Relaxed structures from a DFT study of the reaction Hf* + SnCl4(g) → [1 Sn in Hf's place]* + HfCl4(g) at a top Hf atom (originally bonded to 6 O) on bare monoclinic HfO2(-111)

They can include metastable forms and reference structures, such as a clean host or a free molecule. Learned potentials proposed many of the starting structures, and made any amorphous part.

A slab (Hf35O72Sn), relaxed in r2SCAN+rVV10 with the first 36 atoms held:
108
Lattice="11.8704 0 0 -4.9449 11.0328 0 0 0 27.5" pbc="T T F"
O 7.925 3.174 6
O 2.319 6.852 6
O -3.286 10.529 6
O 10.59 0.415 6.448
O 4.985 4.093 6.448
O -0.62 7.771 6.448
O 4.385 0.5 6.553
O -1.22 4.177 6.553
O 5.045 7.855 6.553
O 8.164 0.628 6.949
Hf 9.442 2.306 6.904
O 2.559 4.306 6.949
Hf 3.837 5.984 6.904
O -3.046 7.983 6.949
Hf -1.768 9.662 6.904
O 1.771 1.988 7.136
O 8.036 5.665 7.136
O 2.431 9.343 7.136
Hf 3.791 2.556 7.16
Hf -1.815 6.234 7.16
Hf 4.451 9.911 7.16
Hf 6.25 0.095 7.445
Hf 0.579 0.316 7.425
Hf 0.645 3.773 7.445
Hf 6.844 3.994 7.425
Hf 6.91 7.45 7.445
Hf 1.239 7.671 7.425
O 5.826 2.099 7.943
O 0.221 5.776 7.943
O 6.486 9.454 7.943
O -0.571 2.208 8.154
O 5.695 5.886 8.154
O 0.089 9.564 8.154
O 8.513 3.061 8.492
O 2.908 6.738 8.492
O -2.697 10.416 8.492
O 3.738 2.891 9.13
O -1.872 6.566 9.132
O 4.395 10.241 9.134
O 6.639 0.183 9.501
O 1.029 3.858 9.497
O 7.296 7.535 9.497
O 0.226 0.256 9.738
O 6.491 3.939 9.73
O 0.886 7.618 9.732
Hf 5.484 2.023 10.033
Hf -0.119 5.7 10.033
Hf 6.149 9.376 10.033
O 4.216 0.427 10.198
O -1.389 4.109 10.211
O 4.875 7.785 10.205
Hf -0.286 2.234 10.283
Hf 5.975 5.914 10.273
Hf 0.372 9.593 10.275
Hf 8.542 3.537 10.493
Hf 2.933 7.214 10.5
Hf -2.671 10.892 10.504
O 9.631 1.669 10.559
O 4.037 5.344 10.575
O -1.569 9.023 10.573
Hf 8.374 0.076 10.745
Hf 2.762 3.748 10.74
Hf -2.839 7.429 10.747
O 1.773 1.834 11.039
O 8.022 5.513 11.046
O 2.422 9.191 11.049
O 7.222 1.928 11.285
O 1.617 5.597 11.273
O -3.989 9.262 11.287
O 4.513 2.879 11.644
O -1.088 6.577 11.64
O 5.183 10.248 11.646
O -0.255 2.653 12.267
O 5.997 6.388 12.285
O 0.396 10.066 12.287
O 8.839 3.582 12.63
O 3.21 7.24 12.625
O -2.389 10.913 12.621
O 8.033 0.003 12.841
O 2.427 3.677 12.827
O -3.174 7.341 12.851
Hf 7.591 2.001 13.329
Hf 7.66 5.46 13.346
Hf 1.997 5.672 13.326
Hf -3.598 9.358 13.339
Hf 1.392 1.79 13.37
Hf 2.066 9.135 13.352
Hf 4.449 3.219 13.614
O 6.476 3.789 13.605
Hf -1.139 6.891 13.612
Hf 5.134 10.57 13.615
O 0.227 0.096 13.692
O 0.873 7.457 13.655
O 5.689 1.472 13.842
O 0.063 5.153 13.77
O 6.348 8.816 13.809
Sn -1.235 3.479 13.85
Hf 5.067 7.145 13.871
Hf -0.537 10.821 13.876
O 9.466 1.621 14.21
O 3.863 5.269 14.225
O -1.737 8.955 14.232
O 3.262 1.682 14.333
O -2.334 5.318 14.34
O 3.929 9.038 14.325
O 0.332 2.642 14.786
O 6.587 6.276 14.776
O 0.986 9.954 14.775
